Relaxed structures: P3121 GaPO4(0001) on P63/mmc WSe2(0001)

4 cells of GaPO4(0001) on 9 of WSe2(0001), with [11-20] along [11-20]; the film is strained by +2.2% and +2.2% in the plane and −1.0% along its normal. The learned potential PET-MAD placed the film on the substrate, for up to three pairs of terminations. DFT then relaxed up to 6 Å on each side of the interface, with the rest of the substrate held and the rest of the film rigid, and the same atoms of each slab alone.

The interface (24 Ga, 96 O, 24 P, 72 Se and 36 W atoms), relaxed in r2SCAN+rVV10:
252
Lattice="9.8979 0 0 -4.949 8.5719 0 0 0 60.48" pbc="T T F"
Se 1.656 0.946 6.934
Se 4.955 0.946 6.934
Se 8.255 0.946 6.934
Se 0.006 3.803 6.934
Se 3.306 3.803 6.934
Se 6.605 3.803 6.934
Se -1.643 6.66 6.934
Se 1.656 6.66 6.934
Se 4.955 6.66 6.934
W 0.004 1.898 8.597
W 3.303 1.898 8.597
W 6.602 1.898 8.597
W -1.646 4.755 8.597
W 1.653 4.755 8.597
W 4.953 4.755 8.597
W -3.296 7.613 8.597
W 0.004 7.613 8.597
W 3.303 7.613 8.597
Se 1.654 0.945 10.258
Se 4.953 0.945 10.258
Se 8.252 0.945 10.258
Se 0.004 3.802 10.258
Se 3.303 3.802 10.258
Se 6.603 3.802 10.258
Se -1.646 6.66 10.258
Se 1.653 6.66 10.258
Se 4.953 6.66 10.258
Se 0 1.905 13.574
Se 3.299 1.905 13.574
Se 6.599 1.905 13.574
Se -1.65 4.762 13.574
Se 1.65 4.762 13.574
Se 4.949 4.762 13.574
Se -3.299 7.619 13.574
Se 0 7.619 13.574
Se 3.299 7.619 13.574
W 1.65 0.952 15.24
W 4.949 0.952 15.24
W 8.248 0.952 15.24
W 0 3.81 15.24
W 3.299 3.81 15.24
W 6.599 3.81 15.24
W -1.65 6.667 15.24
W 1.65 6.667 15.24
W 4.949 6.667 15.24
Se 0 1.905 16.906
Se 3.299 1.905 16.906
Se 6.599 1.905 16.906
Se -1.65 4.762 16.906
Se 1.65 4.762 16.906
Se 4.949 4.762 16.906
Se -3.299 7.619 16.906
Se 0 7.619 16.906
Se 3.299 7.619 16.906
Se 1.65 0.952 20.116
Se 4.949 0.952 20.116
Se 8.248 0.952 20.116
Se 0 3.81 20.116
Se 3.299 3.81 20.116
Se 6.599 3.81 20.116
Se -1.65 6.667 20.116
Se 1.65 6.667 20.116
Se 4.949 6.667 20.116
W 0 1.905 21.782
W 3.299 1.905 21.782
W 6.599 1.905 21.782
W -1.65 4.762 21.782
W 1.65 4.762 21.782
W 4.949 4.762 21.782
W -3.299 7.619 21.782
W 0 7.619 21.782
W 3.299 7.619 21.782
Se 1.65 0.952 23.448
Se 4.949 0.952 23.448
Se 8.248 0.952 23.448
Se 0 3.81 23.448
Se 3.299 3.81 23.448
Se 6.599 3.81 23.448
Se -1.65 6.667 23.448
Se 1.65 6.667 23.448
Se 4.949 6.667 23.448
Se -0.085 2.012 26.743
Se 6.518 1.987 26.727
Se -1.72 4.874 26.711
Se 1.556 4.879 26.718
Se 4.874 4.87 26.687
Se -3.376 7.748 26.718
Se -0.085 7.744 26.731
Se 3.212 7.737 26.731
Se 3.216 2.012 26.764
W 1.546 1.059 28.419
W 4.882 1.058 28.423
W 8.166 1.067 28.414
W -0.087 3.923 28.401
W 6.52 3.91 28.357
W 3.225 3.958 28.376
W -1.737 6.782 28.386
W 1.555 6.778 28.389
W 4.881 6.766 28.365
Se -1.759 4.872 30.038
Se 1.569 4.883 30.049
Se 4.904 4.873 30.018
Se 3.234 7.699 30.044
Se -0.093 2.03 30.089
Se 6.526 2.033 30.073
Se 3.204 2.077 30.05
Se -3.395 7.708 30.056
Se -0.095 7.716 30.074
O -0.278 4.683 32.409
O 2.669 0.493 32.545
O 3.61 5.375 32.679
O 1.804 8.476 32.733
Ga 2.975 2.326 32.78
O 4.643 3.244 33.002
Ga 2.471 6.717 32.987
O 1.56 3.312 33.488
P 0.442 4.392 33.653
P 4.448 4.594 33.737
O -0.788 7.606 34.039
P -1.937 8.552 33.996
P 7.479 0.319 34.076
O 8.047 1.731 34.108
O 5.702 5.385 34.127
O 1.236 5.774 34.131
O 3.613 7.776 34.102
O 3.368 1.44 34.554
O -3.23 8.11 34.695
O -0.43 4.088 34.904
O 3.681 4.337 35.049
O 6.492 0.119 35.234
Ga 5.833 6.697 35.497
Ga 0.749 7.04 35.525
Ga -1.503 2.761 35.619
Ga 3.317 2.746 35.869
O 1.629 2.83 36.432
O 6.733 2.882 36.428
O 4.385 7.107 36.518
O -0.698 7.167 36.552
O 1.996 6.335 36.819
O -2.972 6.172 36.886
O -0.597 1.929 36.981
O 4.45 1.977 37.005
P 0.816 2.158 37.539
P 5.877 2.196 37.517
P -1.615 6.457 37.526
P 3.364 6.486 37.484
O 1.419 0.802 37.928
O 6.368 0.802 37.928
O -1.056 5.088 37.928
O 3.893 5.088 37.928
O 0.828 3.084 38.754
O 5.777 3.084 38.754
O -1.647 7.37 38.754
O 3.302 7.37 38.754
Ga 2.336 0.198 39.387
Ga 7.285 0.198 39.387
Ga -0.139 4.484 39.387
Ga 4.81 4.484 39.387
O 3.415 1.512 40.034
O 8.364 1.512 40.034
O 0.941 5.798 40.034
O 5.89 5.798 40.034
O -1.214 3.91 40.756
O 3.735 3.91 40.756
O -3.689 8.196 40.756
O 1.26 8.196 40.756
P 3.249 2.515 41.187
P 8.198 2.515 41.187
P 0.775 6.801 41.187
P 5.724 6.801 41.187
O 1.767 2.633 41.573
O 6.716 2.633 41.573
O -0.708 6.919 41.573
O 4.241 6.919 41.573
O -0.913 2.002 42.394
O 4.036 2.002 42.394
O -3.387 6.288 42.394
O 1.562 6.288 42.394
Ga 0.781 2.141 43.029
Ga 5.73 2.141 43.029
Ga -1.693 6.427 43.029
Ga 3.256 6.427 43.029
O 1.379 0.551 43.681
O 6.328 0.551 43.681
O -1.096 4.837 43.681
O 3.853 4.837 43.681
O 0.823 3.362 44.394
O 5.772 3.362 44.394
O -1.651 7.648 44.394
O 3.298 7.648 44.394
P 2.336 0.195 44.83
P 7.285 0.195 44.83
P -0.139 4.48 44.83
P 4.81 4.48 44.83
O 3.182 1.421 45.209
O 8.131 1.421 45.209
O 0.707 5.707 45.209
O 5.656 5.707 45.209
O -0.969 4.054 46.042
O 3.98 4.054 46.042
O -3.443 8.34 46.042
O 1.506 8.34 46.042
Ga 3.246 2.517 46.667
Ga 8.195 2.517 46.667
Ga 0.772 6.803 46.667
Ga 5.721 6.803 46.667
O 1.571 2.794 47.321
O 6.519 2.794 47.321
O -0.904 7.08 47.321
O 4.045 7.08 47.321
O -0.669 1.874 48.036
O 4.28 1.874 48.036
O -3.143 6.16 48.036
O 1.806 6.16 48.036
P 0.781 2.147 48.471
P 5.73 2.147 48.471
P -1.694 6.433 48.471
P 3.255 6.433 48.471
O 1.409 0.815 48.878
O 6.346 0.816 48.931
O -1.077 5.102 48.931
O 3.883 5.101 48.878
O 0.821 3.092 49.673
O 5.757 3.111 49.665
O -1.666 7.397 49.665
O 3.295 7.378 49.673
Ga 2.293 0.198 50.352
Ga 7.305 0.158 50.38
Ga -0.118 4.444 50.38
Ga 4.768 4.484 50.352
O 3.462 1.48 51.044
O 5.936 5.766 51.044
O 8.329 1.482 51.1
O 0.905 5.768 51.1
O 3.626 3.918 51.627
O -1.584 3.981 51.59
O -3.797 8.204 51.627
O 0.891 8.267 51.59
P 2.922 2.645 52.144
P 5.397 6.931 52.144
Ga 5.056 1.254 52.284
P 7.941 2.446 52.253
O 6.378 2.516 52.266
O 1.472 2.721 52.282
Ga -2.367 5.54 52.284
P 0.518 6.731 52.253
O -1.046 6.802 52.266
O 3.947 7.007 52.282
O 3.782 2.049 53.326
O -3.641 6.335 53.326
O -1.315 2.35 53.55
O 1.16 6.636 53.55

The strained slab of P3121 GaPO4(0001) alone (24 Ga, 96 O and 24 P atoms), relaxed in r2SCAN+rVV10:
144
Lattice="9.8979 0 0 -4.949 8.5719 0 0 0 34.56" pbc="T T F"
O -0.062 4.786 6.66
O 2.869 0.581 6.877
O 3.724 5.344 6.984
O 2.049 8.393 7.05
Ga 3.037 2.349 7.348
O 4.71 3.203 7.359
Ga 2.576 6.636 7.42
O 1.579 3.291 7.882
P 0.498 4.424 7.959
P 4.544 4.574 8.066
P -1.815 8.548 8.316
P 7.658 0.26 8.419
O -0.648 7.632 8.39
O 8.253 1.659 8.458
O 5.796 5.34 8.487
O 1.331 5.751 8.543
O 3.746 7.68 8.541
O -3.136 8.041 8.902
O 3.404 1.409 9.015
O -0.449 4.122 9.157
O 3.741 4.33 9.367
O 6.61 0.132 9.537
Ga 5.924 6.7 9.816
Ga -1.414 2.755 9.94
Ga 0.85 7.073 9.874
Ga 3.4 2.786 10.285
O 1.697 2.879 10.79
O 6.825 2.896 10.769
O 4.542 7.14 10.919
O -0.571 7.216 10.93
O -2.849 6.217 11.205
O 2.126 6.383 11.155
O -0.514 1.966 11.34
O 4.543 2.005 11.386
P 3.48 6.527 11.841
P 0.897 2.189 11.9
P 5.978 2.228 11.875
P -1.508 6.495 11.878
O 1.515 0.835 12.287
O 6.464 0.835 12.287
O -0.959 5.121 12.287
O 3.99 5.121 12.287
O 0.924 3.117 13.113
O 5.873 3.117 13.113
O -1.55 7.403 13.113
O 3.399 7.403 13.113
Ga 2.432 0.231 13.745
Ga 7.381 0.231 13.745
Ga -0.042 4.517 13.745
Ga 4.907 4.517 13.745
O 3.512 1.546 14.392
O 8.461 1.546 14.392
O 1.037 5.832 14.392
O 5.986 5.832 14.392
O -1.118 3.943 15.114
O 3.831 3.943 15.114
O -3.592 8.229 15.114
O 1.357 8.229 15.114
P 3.346 2.548 15.545
P 8.295 2.548 15.545
P 0.871 6.834 15.545
P 5.82 6.834 15.545
O 1.863 2.667 15.931
O 6.812 2.667 15.931
O -0.611 6.952 15.931
O 4.338 6.952 15.931
O -0.816 2.035 16.753
O 4.133 2.035 16.753
O -3.291 6.321 16.753
O 1.658 6.321 16.753
Ga 0.878 2.175 17.387
Ga 5.827 2.175 17.387
Ga -1.597 6.461 17.387
Ga 3.352 6.461 17.387
O 1.475 0.585 18.039
O 6.424 0.585 18.039
O -0.999 4.871 18.039
O 3.95 4.871 18.039
O 0.92 3.396 18.752
O 5.869 3.396 18.752
O -1.555 7.682 18.752
O 3.394 7.682 18.752
P 2.432 0.228 19.188
P 7.381 0.228 19.188
P -0.042 4.514 19.188
P 4.907 4.514 19.188
O 3.278 1.454 19.567
O 8.227 1.454 19.567
O 0.804 5.74 19.567
O 5.753 5.74 19.567
O -0.872 4.087 20.4
O 4.077 4.087 20.4
O -3.347 8.373 20.4
O 1.602 8.373 20.4
Ga 3.343 2.55 21.025
Ga 8.292 2.55 21.025
Ga 0.868 6.836 21.025
Ga 5.817 6.836 21.025
O 1.667 2.827 21.68
O 6.616 2.827 21.68
O -0.807 7.113 21.68
O 4.141 7.113 21.68
O -0.572 1.907 22.395
O 4.377 1.907 22.395
O -3.047 6.193 22.395
O 1.902 6.193 22.395
P 0.877 2.18 22.829
P 5.826 2.18 22.829
P -1.597 6.466 22.829
P 3.352 6.466 22.829
O 1.505 0.848 23.236
O 3.98 5.134 23.236
O 6.443 0.849 23.289
O -0.98 5.135 23.289
O 0.917 3.125 24.031
O 5.854 3.144 24.023
O -1.569 7.43 24.023
O 3.392 7.411 24.031
Ga 2.39 0.231 24.711
Ga 7.402 0.191 24.738
Ga -0.022 4.477 24.738
Ga 4.864 4.517 24.711
O 3.559 1.513 25.402
O 6.033 5.799 25.402
O 8.425 1.516 25.458
O 1.002 5.802 25.458
O -1.487 4.015 25.949
O 0.987 8.301 25.949
O 3.723 3.951 25.986
O -3.701 8.237 25.986
P 3.019 2.678 26.502
P 5.493 6.964 26.502
Ga 5.153 1.287 26.643
O 6.474 2.549 26.624
P 8.038 2.479 26.611
O 1.569 2.754 26.641
Ga -2.271 5.573 26.643
O -0.949 6.835 26.624
P 0.614 6.765 26.611
O 4.043 7.04 26.641
O 3.879 2.083 27.685
O -3.544 6.369 27.685
O -1.218 2.383 27.908
O 1.256 6.669 27.908
